Relaxed point defects in Fe4Si (I4/m)

Each is one defect in a periodic cell, named by the atoms that it adds and removes. Nearby atoms may have rearranged, and its site needn't be the most stable one. Unless it was free, the lattice is the bulk crystal's, which may come from another functional.

One Fe vacancy (Fe59Si15, net moment 147 μB), relaxed in r2SCAN:
74
Lattice="-2.7412 8.2235 -5.7937 8.2235 2.7412 -5.7937 2.7412 -8.2235 -5.7937" pbc="T T T"
Fe 6.463 2.013 -15.435
Fe 7.548 4.153 -15.417
Fe 7.198 0.618 -13.509
Fe 4.853 1.427 -13.477
Fe 5.9 3.717 -13.506
Fe 7.128 5.844 -13.532
Fe 6.625 -3.054 -11.587
Fe 9.919 -2.491 -11.587
Fe 2.12 -1.015 -11.587
Fe 7.896 -0.921 -11.587
Si 5.455 -0.189 -11.587
Fe 3.314 1.259 -11.587
Fe 6.5 2.038 -11.587
Fe 4.348 3.485 -11.587
Fe 7.585 4.198 -11.587
Si 5.55 5.572 -11.587
Fe 3.37 6.643 -11.587
Fe 4.464 8.871 -11.587
Fe 7.078 -4.813 -9.653
Fe 4.867 -3.754 -9.654
Si 8.272 -2.692 -9.668
Fe 6.109 -1.566 -9.665
Fe 0.635 -1.324 -9.668
Fe 3.779 -0.754 -9.667
Fe 7.198 0.618 -9.666
Fe 1.71 0.833 -9.729
Fe 4.853 1.427 -9.698
Fe 0.494 3.604 -9.697
Fe 5.9 3.717 -9.669
Fe 3.875 5.19 -9.665
Fe 1.479 5.882 -9.672
Fe 5.136 7.328 -9.65
Si 2.731 8.012 -9.652
Si 2.588 -2.862 -9.649
Si 2.887 2.946 -9.639
Fe 7.128 5.844 -9.642
Fe 3.416 1.131 -7.752
Fe 7.548 4.153 -7.758
Si 5.628 -5.277 -7.742
Fe 3.236 -4.62 -7.684
Fe 1.184 -3.296 -7.718
Fe 6.617 -3.034 -7.716
Fe 4.22 -2.342 -7.709
Fe 2.128 -1.052 -7.736
Fe 7.877 -0.896 -7.731
Si 5.472 -0.211 -7.729
Si -0.006 0.106 -7.717
Fe 6.463 2.013 -7.739
Fe 1.243 2.219 -7.741
Fe 4.337 3.411 -7.728
Fe 2.126 4.469 -7.727
Si -0.153 5.362 -7.732
Si 5.531 5.531 -7.713
Fe 3.368 6.658 -7.716
Fe 1.038 7.469 -7.714
Si 2.762 -8.003 -5.794
Fe 4.802 -3.915 -5.794
Si 2.599 -2.925 -5.794
Fe 0.658 -1.37 -5.794
Fe 3.79 -0.784 -5.794
Fe 1.749 0.772 -5.794
Fe 4.851 1.399 -5.794
Si 2.873 2.923 -5.794
Fe 0.493 3.668 -5.794
Fe 5.896 3.668 -5.794
Fe -1.556 4.958 -5.794
Fe 1.476 5.908 -5.794
Fe 1.184 -3.296 -3.869
Fe 2.128 -1.052 -3.852
Si -0.006 0.106 -3.87
Fe 3.416 1.131 -3.835
Fe 1.243 2.219 -3.847
Fe 0.635 -1.324 -1.919
Fe 1.71 0.833 -1.858

One Si vacancy (Fe60Si14, net moment 150.8 μB), relaxed in r2SCAN:
74
Lattice="-2.7412 8.2235 -5.7937 8.2235 2.7412 -5.7937 2.7412 -8.2235 -5.7937" pbc="T T T"
Fe 6.633 2.078 -15.425
Fe 7.56 4.331 -15.425
Fe 7.144 0.541 -13.511
Fe 4.902 1.553 -13.508
Fe 6.023 3.821 -13.511
Fe 7.036 6.062 -13.508
Fe 6.65 -3.252 -11.587
Fe 9.756 -2.218 -11.587
Fe 2.118 -0.987 -11.587
Fe 7.629 -1.034 -11.587
Si 5.399 -0.034 -11.587
Fe 3.265 1.208 -11.587
Fe 6.636 2.076 -11.587
Fe 4.449 3.336 -11.587
Fe 2.23 4.315 -11.587
Fe 7.558 4.328 -11.587
Si 5.448 5.565 -11.587
Fe 4.496 8.847 -11.587
Fe 7.196 -4.886 -9.663
Fe 4.977 -3.879 -9.663
Si 2.78 -2.803 -9.651
Si 8.185 -2.679 -9.651
Fe 5.988 -1.603 -9.663
Fe 3.769 -0.596 -9.663
Fe 7.144 0.541 -9.663
Fe 4.902 1.553 -9.667
Si 2.803 2.78 -9.651
Fe 0.596 3.769 -9.663
Fe 6.023 3.821 -9.663
Fe 3.879 4.977 -9.663
Fe 1.603 5.988 -9.663
Fe 7.036 6.062 -9.667
Fe 4.886 7.196 -9.663
Si 2.679 8.185 -9.651
Fe 0.663 -1.59 -9.632
Fe 1.59 0.663 -9.632
Si 5.545 -5.443 -7.73
Fe 3.337 -4.455 -7.718
Fe 1.188 -3.321 -7.714
Fe 6.62 -3.246 -7.718
Fe 4.344 -2.236 -7.718
Fe 2.2 -1.08 -7.718
Fe 7.627 -1.028 -7.718
Si 0 0 -7.742
Si 5.42 -0.039 -7.73
Fe 3.321 1.188 -7.714
Fe 6.633 2.078 -7.749
Fe 1.08 2.2 -7.718
Fe 4.455 3.337 -7.718
Fe 2.236 4.344 -7.718
Fe 7.56 4.331 -7.749
Si 0.039 5.42 -7.73
Si 5.443 5.545 -7.73
Fe 3.246 6.62 -7.718
Fe 1.028 7.627 -7.718
Fe 3.728 -6.106 -5.794
Si 2.775 -2.824 -5.794
Fe 0.666 -1.587 -5.794
Fe 5.993 -1.574 -5.794
Fe 3.775 -0.595 -5.794
Fe 1.587 0.666 -5.794
Fe 4.959 1.533 -5.794
Si 2.824 2.775 -5.794
Fe 6.106 3.728 -5.794
Fe 0.595 3.775 -5.794
Fe -1.533 4.959 -5.794
Fe 1.574 5.993 -5.794
Fe 1.188 -3.321 -3.873
Fe 2.2 -1.08 -3.87
Fe 3.321 1.188 -3.873
Fe 1.08 2.2 -3.87
Si 0 0 -3.846
Fe 0.663 -1.59 -1.956
Fe 1.59 0.663 -1.956
